Relaxed structures: Pmmn Cu3Ge(001) on Fm-3m TaN(100)

3 cells of Cu3Ge(001) on 7 of TaN(100), with [1-10] along [01-3]; the film is strained by +4.3% and −0.7% in the plane and −1.5% along its normal. The learned potential PET-MAD placed the film on the substrate, for up to three pairs of terminations. DFT then relaxed up to 6 Å on each side of the interface, with the rest of the substrate held and the rest of the film rigid, and the same atoms of each slab alone.

The interface (54 Cu, 18 Ge, 42 N and 42 Ta atoms), relaxed in r2SCAN+rVV10:
156
Lattice="3.1032 6.2063 0 -9.3095 3.1032 0 0 0 38.4" pbc="T T F"
N -6.484 3.003 6.545
N -3.381 3.003 6.545
N -0.277 3.003 6.545
N -6.484 6.106 6.545
N -3.381 6.106 6.545
N -0.277 6.106 6.545
N 2.826 6.106 6.545
Ta -1.831 1.448 6.906
Ta -8.037 4.551 6.906
Ta -4.934 4.551 6.906
Ta -1.831 4.551 6.906
Ta 1.272 4.551 6.906
Ta -4.934 7.654 6.906
Ta -1.831 7.654 6.906
Ta -6.444 3.025 8.831
Ta -3.341 3.025 8.831
Ta -0.238 3.025 8.831
Ta -6.444 6.128 8.831
Ta -3.341 6.128 8.831
Ta -0.238 6.128 8.831
Ta 2.865 6.128 8.831
N -1.789 1.476 9.082
N -7.995 4.58 9.082
N -4.892 4.58 9.082
N -1.789 4.58 9.082
N 1.314 4.58 9.082
N -4.892 7.683 9.082
N -1.789 7.683 9.082
N -6.507 3.011 11.086
N -3.404 3.011 11.086
N -0.301 3.011 11.086
N -6.507 6.114 11.086
N -3.404 6.114 11.086
N -0.301 6.114 11.086
N 2.802 6.114 11.086
Ta -1.844 1.462 11.297
Ta -8.05 4.565 11.297
Ta -4.947 4.565 11.297
Ta -1.844 4.565 11.297
Ta 1.259 4.565 11.297
Ta -4.947 7.668 11.297
Ta -1.844 7.668 11.297
Ta -6.466 2.885 13.311
Ta -3.23 3.185 13.271
Ta -0.176 3.17 13.28
Ta -6.387 6.073 13.304
Ta -0.068 6.229 13.281
Ta 2.787 6.293 13.282
N -1.643 7.719 13.437
N -5.102 7.781 13.403
N -4.932 4.485 13.454
N -7.964 4.593 13.516
N 1.429 4.592 13.534
N -1.689 4.752 13.535
Ta -3.361 6.182 13.48
N -1.754 1.704 13.564
N 2.999 6.058 15.517
N -6.437 6.156 15.529
N -0.273 6.217 15.513
Ta -4.742 7.608 15.525
N -6.42 3.105 15.575
N -0.163 3.053 15.596
Ta -4.834 4.724 15.575
Ta -1.926 7.652 15.571
Ta -1.703 1.365 15.694
N -3.322 3.025 15.651
Ta -8.064 4.579 15.736
Ta 1.357 4.752 15.709
Ta -1.705 4.561 15.751
N -3.247 6.06 15.832
N -4.931 4.679 17.671
N -4.781 7.679 17.654
N -1.829 7.73 17.67
Ta -0.147 0.056 17.78
N -1.784 1.512 17.815
N 1.533 4.516 17.767
N -7.791 4.65 17.785
Ta -0.217 6.011 17.809
Ta -3.225 3.056 17.891
Ta -0.239 3.163 17.889
N -1.885 4.675 17.884
Ta -3.356 6.231 18.31
Ta -6.363 3.058 18.384
Ta -6.367 6.125 18.397
Cu 0.433 2.108 20.252
Ge -4.303 3.499 20.309
Ge -0.11 4.628 20.309
Cu -0.671 7.111 20.254
Ge -5.301 8.812 20.292
Cu -4.792 6.163 20.461
Cu -1.943 2.804 20.763
Cu -6.547 4.412 20.782
Cu 1.711 6.443 20.815
Cu -3.027 7.9 20.751
Cu -2.486 5.375 20.882
Cu -7.09 6.964 20.9
Cu -3.999 2.222 22.39
Cu -8.657 3.893 22.399
Cu 0.159 3.354 22.467
Cu -4.524 4.789 22.486
Cu -0.412 5.871 22.471
Cu -5.042 7.538 22.484
Ge -1.674 1.521 23.042
Cu -6.331 3.054 23.093
Cu -2.189 4.06 23.102
Cu 1.94 5.165 23.118
Ge -6.831 5.643 23.061
Ge -2.738 6.68 23.053
Cu 0.388 2.019 24.631
Cu -4.785 6.162 24.64
Cu -0.64 7.208 24.632
Ge -4.261 3.554 24.68
Ge -0.128 4.611 24.688
Ge -5.297 8.767 24.683
Cu -1.943 2.804 25.37
Cu -6.587 4.349 25.37
Cu -2.45 5.383 25.37
Cu 1.688 6.418 25.37
Cu -7.115 6.941 25.37
Cu -2.977 7.976 25.37
Cu -4 2.281 26.824
Cu 0.137 3.316 26.824
Cu -8.666 3.838 26.824
Cu -4.529 4.873 26.824
Cu -0.391 5.907 26.824
Cu -5.035 7.453 26.824
Ge -1.677 1.508 27.481
Ge -6.849 5.645 27.481
Ge -2.711 6.68 27.481
Cu -6.333 3.06 27.563
Cu -2.196 4.094 27.563
Cu 1.942 5.129 27.563
Cu 0.386 2.028 29.024
Cu -4.786 6.165 29.024
Cu -0.649 7.199 29.024
Ge -4.266 3.578 29.069
Ge -0.128 4.612 29.069
Ge -5.3 8.75 29.069
Cu -1.94 2.768 29.703
Cu -6.597 4.384 29.704
Cu -2.46 5.418 29.704
Cu 1.678 6.452 29.704
Cu -7.112 6.906 29.703
Cu -2.974 7.94 29.703
Cu -3.994 2.262 31.246
Cu 0.143 3.297 31.246
Cu -8.677 3.857 31.244
Cu -4.539 4.892 31.244
Cu -0.402 5.926 31.244
Cu -5.029 7.434 31.246
Cu -6.335 3.058 31.793
Cu -2.198 4.093 31.793
Cu 1.94 5.127 31.793
Ge -1.681 1.508 31.91
Ge -6.853 5.646 31.91
Ge -2.715 6.68 31.91

The slab of Fm-3m TaN(100) alone (42 N and 42 Ta atoms), relaxed in r2SCAN+rVV10:
84
Lattice="3.1032 6.2063 0 -9.3095 3.1032 0 0 0 25.6" pbc="T T F"
N -6.484 3.003 7.028
N -3.381 3.003 7.028
N -0.277 3.003 7.028
N -6.484 6.106 7.028
N -3.381 6.106 7.028
N -0.277 6.106 7.028
N 2.826 6.106 7.028
Ta -1.831 1.448 7.389
Ta -8.037 4.551 7.389
Ta -4.934 4.551 7.389
Ta -1.831 4.551 7.389
Ta 1.272 4.551 7.389
Ta -4.934 7.654 7.389
Ta -1.831 7.654 7.389
Ta -6.444 3.025 9.314
Ta -3.341 3.025 9.314
Ta -0.238 3.025 9.314
Ta -6.444 6.128 9.314
Ta -3.341 6.128 9.314
Ta -0.238 6.128 9.314
Ta 2.865 6.128 9.314
N -1.789 1.476 9.566
N -7.995 4.58 9.566
N -4.892 4.58 9.566
N -1.789 4.58 9.566
N 1.314 4.58 9.566
N -4.892 7.683 9.566
N -1.789 7.683 9.566
N -6.507 3.011 11.569
N -3.404 3.011 11.569
N -0.301 3.011 11.569
N -6.507 6.114 11.569
N -3.404 6.114 11.569
N -0.301 6.114 11.569
N 2.802 6.114 11.569
Ta -1.844 1.462 11.78
Ta -8.05 4.565 11.78
Ta -4.947 4.565 11.78
Ta -1.844 4.565 11.78
Ta 1.259 4.565 11.78
Ta -4.947 7.668 11.78
Ta -1.844 7.668 11.78
Ta 0.04 6.253 13.749
Ta -6.165 3.15 13.751
Ta 0.04 3.148 13.752
Ta -9.27 3.15 13.753
Ta -3.064 3.151 13.753
Ta -6.169 6.254 13.751
Ta -3.063 6.25 13.753
N -4.625 1.595 14.063
N -1.525 1.597 14.064
N -7.727 4.697 14.065
N -4.628 4.702 14.065
N -1.52 4.697 14.065
N 1.579 4.7 14.064
N -4.625 7.802 14.063
N -6.254 3.098 16.025
N -3.156 3.11 16.027
N -0.047 3.097 16.027
N -6.259 6.213 16.026
N -3.151 6.204 16.03
N -0.05 6.208 16.025
N 3.052 6.209 16.03
Ta -1.611 1.555 16.273
Ta -7.806 4.651 16.272
Ta -4.719 4.658 16.272
Ta -1.602 4.652 16.273
Ta 1.49 4.656 16.272
Ta -4.71 7.758 16.272
Ta -1.603 7.756 16.272
Ta 0.001 0.015 18.192
Ta -6.209 3.118 18.19
Ta -3.103 3.119 18.191
Ta -0.002 3.12 18.191
Ta -6.207 6.223 18.191
Ta -3.104 6.224 18.191
Ta -0.002 6.222 18.191
N -4.664 1.569 18.597
N -1.558 1.565 18.598
N -7.768 4.674 18.598
N -4.661 4.668 18.594
N -1.563 4.672 18.6
N 1.544 4.671 18.595
N -4.663 7.773 18.6

The strained slab of Pmmn Cu3Ge(001) alone (54 Cu and 18 Ge atoms), relaxed in r2SCAN+rVV10:
72
Lattice="3.1032 6.2063 0 -9.3095 3.1032 0 0 0 25.6" pbc="T T F"
Ge -4.296 3.575 6.947
Ge -0.159 4.61 6.947
Ge -5.331 8.747 6.947
Cu 0.359 2.024 7.043
Cu -4.813 6.161 7.043
Cu -0.676 7.196 7.043
Cu -1.98 2.841 7.595
Cu -6.612 4.31 7.595
Cu -2.475 5.345 7.595
Cu 1.663 6.379 7.595
Cu -7.152 6.978 7.595
Cu -3.015 8.013 7.595
Cu -4.036 2.311 9.142
Cu 0.101 3.346 9.142
Cu -8.694 3.805 9.142
Cu -4.556 4.84 9.142
Cu -0.418 5.874 9.142
Cu -5.071 7.483 9.142
Ge -1.71 1.507 9.752
Cu -6.365 3.058 9.838
Cu -2.227 4.093 9.838
Cu 1.91 5.127 9.838
Ge -6.882 5.644 9.752
Ge -2.744 6.679 9.752
Cu 0.359 2.024 11.318
Cu -4.813 6.162 11.318
Cu -0.675 7.196 11.318
Ge -4.296 3.575 11.394
Ge -0.158 4.61 11.394
Ge -5.33 8.747 11.394
Cu -1.974 2.803 12.075
Cu -6.618 4.348 12.074
Cu -2.48 5.382 12.074
Cu 1.657 6.417 12.074
Cu -7.146 6.94 12.075
Cu -3.008 7.975 12.075
Cu -4.031 2.28 13.528
Cu 0.106 3.315 13.528
Cu -8.697 3.837 13.528
Cu -4.56 4.872 13.528
Cu -0.422 5.906 13.528
Cu -5.066 7.452 13.528
Ge -1.708 1.507 14.185
Ge -6.88 5.644 14.185
Ge -2.742 6.679 14.185
Cu -6.364 3.059 14.267
Cu -2.227 4.093 14.267
Cu 1.911 5.128 14.267
Cu 0.355 2.027 15.729
Cu -4.817 6.164 15.729
Cu -0.679 7.198 15.729
Ge -4.297 3.577 15.773
Ge -0.159 4.611 15.773
Ge -5.331 8.749 15.773
Cu -1.97 2.768 16.407
Cu -6.628 4.383 16.408
Cu -2.49 5.417 16.408
Cu 1.647 6.451 16.408
Cu -7.142 6.905 16.407
Cu -3.005 7.939 16.407
Cu -8.708 3.856 17.949
Cu -4.57 4.891 17.949
Cu -0.433 5.925 17.949
Cu -4.025 2.261 17.95
Cu 0.113 3.296 17.95
Cu -5.059 7.433 17.95
Cu -6.366 3.057 18.497
Cu -2.229 4.092 18.497
Cu 1.909 5.126 18.497
Ge -1.712 1.507 18.614
Ge -6.884 5.645 18.614
Ge -2.746 6.679 18.614

The interface (54 Cu, 18 Ge, 42 N and 42 Ta atoms), relaxed in r2SCAN+rVV10:
156
Lattice="3.1032 6.2063 0 -9.3095 3.1032 0 0 0 38.4" pbc="T T F"
N -6.484 3.003 6.673
N -3.381 3.003 6.673
N -0.277 3.003 6.673
N -6.484 6.106 6.673
N -3.381 6.106 6.673
N -0.277 6.106 6.673
N 2.826 6.106 6.673
Ta -1.831 1.448 7.034
Ta -8.037 4.551 7.034
Ta -4.934 4.551 7.034
Ta -1.831 4.551 7.034
Ta 1.272 4.551 7.034
Ta -4.934 7.654 7.034
Ta -1.831 7.654 7.034
Ta -6.444 3.025 8.959
Ta -3.341 3.025 8.959
Ta -0.238 3.025 8.959
Ta -6.444 6.128 8.959
Ta -3.341 6.128 8.959
Ta -0.238 6.128 8.959
Ta 2.865 6.128 8.959
N -1.789 1.476 9.21
N -7.995 4.58 9.21
N -4.892 4.58 9.21
N -1.789 4.58 9.21
N 1.314 4.58 9.21
N -4.892 7.683 9.21
N -1.789 7.683 9.21
N -6.507 3.011 11.214
N -3.404 3.011 11.214
N -0.301 3.011 11.214
N -6.507 6.114 11.214
N -3.404 6.114 11.214
N -0.301 6.114 11.214
N 2.802 6.114 11.214
Ta -1.844 1.462 11.425
Ta -8.05 4.565 11.425
Ta -4.947 4.565 11.425
Ta -1.844 4.565 11.425
Ta 1.259 4.565 11.425
Ta -4.947 7.668 11.425
Ta -1.844 7.668 11.425
Ta -0.003 0.078 13.417
Ta -6.169 3.171 13.389
Ta -3.059 3.191 13.402
Ta 0.017 3.186 13.409
Ta -6.183 6.276 13.401
Ta -3.071 6.271 13.421
Ta 0.046 6.273 13.397
N -4.643 7.828 13.637
N -4.622 1.609 13.695
N -1.538 1.628 13.706
N -7.754 4.716 13.685
N -4.64 4.727 13.7
N -1.523 4.731 13.719
N 1.561 4.713 13.749
N -6.308 3.045 15.61
N -0.036 0.06 15.674
N -0.074 3.09 15.731
N -3.059 3.213 15.672
N -6.194 6.22 15.685
N -3.188 6.268 15.746
N -0.039 6.263 15.703
Ta -4.794 7.809 15.816
Ta -1.685 1.579 15.94
Ta -4.687 1.677 15.904
Ta -4.738 4.538 15.889
Ta -7.727 4.69 15.904
Ta 1.483 4.621 15.981
Ta -1.549 4.778 15.964
Ta -6.29 3.27 17.911
N -4.736 7.905 17.857
N -1.397 1.496 18.018
Ta -3.256 3.041 17.969
Ta 0.077 3.215 18.024
N -7.911 4.634 18.014
N -4.619 4.795 17.979
Ta -2.898 6.135 18.016
Ta 0.025 6.149 18.029
Ta -6.274 6.351 17.982
N -1.562 4.523 18.133
N -1.613 7.751 18.067
N 1.695 4.878 18.151
Ta -9.215 3.134 18.767
Cu -5.155 4.738 20.122
Cu -2.239 1.473 20.281
Cu -7.529 5.441 20.355
Cu -6.969 2.942 20.545
Cu 1.242 5.14 20.504
Cu -2.774 4.085 20.557
Cu -3.412 6.561 20.664
Ge -5.693 7.287 20.743
Cu -1.013 6.043 20.849
Ge -4.543 2.34 20.903
Ge -0.397 3.283 20.954
Cu 0.031 0.689 21.199
Cu 1.898 3.81 22.542
Cu -2.251 2.715 22.592
Ge -6.956 4.334 22.624
Ge -2.737 5.381 22.703
Ge 1.3 6.392 22.729
Cu -3.24 8.022 22.693
Cu -5.071 6.189 23.13
Cu -4.548 3.62 23.215
Cu -0.427 4.602 23.203
Cu 0.081 2.046 23.313
Cu -0.953 7.195 23.294
Cu -5.611 8.732 23.325
Cu -7.134 5.646 24.747
Cu -2.004 1.498 24.824
Cu -6.611 3.079 24.813
Cu -2.469 4.069 24.774
Cu 1.633 5.077 24.794
Cu -3.056 6.669 24.799
Cu 0.344 0.72 25.516
Ge -4.309 2.273 25.47
Ge -0.171 3.307 25.47
Cu -4.828 4.858 25.516
Cu -0.69 5.892 25.516
Ge -5.343 7.445 25.47
Cu -2.24 2.79 26.978
Cu 1.897 3.824 26.978
Ge -6.896 4.341 27.025
Ge -2.759 5.375 27.025
Ge 1.379 6.41 27.025
Cu -3.275 7.962 26.978
Cu 0.089 2.021 27.672
Cu -4.574 3.556 27.671
Cu -0.437 4.59 27.671
Cu -5.083 6.159 27.672
Cu -0.946 7.193 27.672
Cu -5.608 8.727 27.671
Cu -1.991 1.479 29.209
Cu -6.635 3.066 29.21
Cu -2.498 4.101 29.21
Cu 1.64 5.135 29.21
Cu -7.163 5.616 29.209
Cu -3.026 6.651 29.209
Cu 0.34 0.719 29.791
Ge -4.31 2.273 29.806
Ge -0.172 3.307 29.806
Cu -4.832 4.856 29.791
Cu -0.694 5.891 29.791
Ge -5.344 7.444 29.806
Cu -2.241 2.791 31.431
Cu 1.896 3.825 31.431
Cu -3.276 7.963 31.431
Ge -6.898 4.341 31.588
Ge -2.76 5.376 31.588
Ge 1.377 6.41 31.588
Cu 0.097 2.01 31.908
Cu -4.582 3.566 31.909
Cu -0.445 4.601 31.909
Cu -5.075 6.148 31.908
Cu -0.938 7.182 31.908
Cu -5.616 8.738 31.909

The strained slab of Pmmn Cu3Ge(001) alone (54 Cu and 18 Ge atoms), relaxed in r2SCAN+rVV10:
72
Lattice="3.1032 6.2063 0 -9.3095 3.1032 0 0 0 25.6" pbc="T T F"
Cu -1.923 1.254 7.097
Cu -6.567 2.798 7.096
Cu -2.428 3.832 7.096
Cu 1.71 4.868 7.096
Cu -7.094 5.392 7.096
Cu -2.958 6.426 7.097
Ge -4.235 2.032 7.412
Ge -0.097 3.067 7.413
Ge -5.27 7.204 7.413
Cu -8.895 3.584 7.564
Cu -4.758 4.616 7.564
Cu -0.62 5.651 7.563
Cu -2.113 2.559 9.227
Ge -6.786 4.106 9.185
Ge -2.648 5.141 9.185
Ge 1.49 6.175 9.186
Cu -7.287 6.696 9.227
Cu -3.147 7.731 9.227
Cu 0.218 1.802 9.813
Cu -4.454 3.316 9.812
Cu -0.317 4.35 9.812
Cu -4.954 5.941 9.812
Cu -0.816 6.975 9.812
Cu -5.488 8.486 9.81
Cu -1.865 1.255 11.351
Cu -6.514 2.825 11.351
Cu -2.376 3.86 11.352
Cu 1.762 4.893 11.352
Cu -7.036 5.393 11.351
Cu -2.899 6.427 11.351
Ge -4.189 2.04 12.024
Ge -0.051 3.075 12.024
Ge -5.223 7.212 12.024
Cu -8.845 3.591 12.07
Cu -4.707 4.625 12.07
Cu -0.57 5.66 12.07
Cu -2.12 2.557 13.532
Cu -7.292 6.695 13.532
Cu -3.154 7.729 13.532
Ge -6.776 4.108 13.579
Ge -2.638 5.143 13.579
Ge 1.499 6.177 13.579
Cu 0.209 1.789 14.226
Cu -4.454 3.323 14.225
Cu -0.317 4.357 14.225
Cu -4.963 5.926 14.226
Cu -0.826 6.961 14.226
Cu -5.488 8.495 14.225
Cu -1.871 1.246 15.763
Cu -6.515 2.834 15.764
Cu -2.378 3.868 15.764
Cu 1.76 4.902 15.764
Cu -7.043 5.384 15.763
Cu -2.905 6.418 15.763
Cu -8.849 3.59 16.345
Cu -4.712 4.624 16.345
Cu -0.574 5.658 16.345
Ge -4.19 2.04 16.36
Ge -0.052 3.075 16.36
Ge -5.224 7.212 16.36
Cu -2.121 2.558 17.985
Cu -7.293 6.696 17.985
Cu -3.155 7.73 17.985
Ge -6.778 4.109 18.142
Ge -2.64 5.143 18.142
Ge 1.497 6.178 18.142
Cu 0.217 1.778 18.463
Cu -4.462 3.334 18.463
Cu -0.325 4.368 18.463
Cu -4.955 5.915 18.463
Cu -0.818 6.95 18.463
Cu -5.496 8.506 18.463
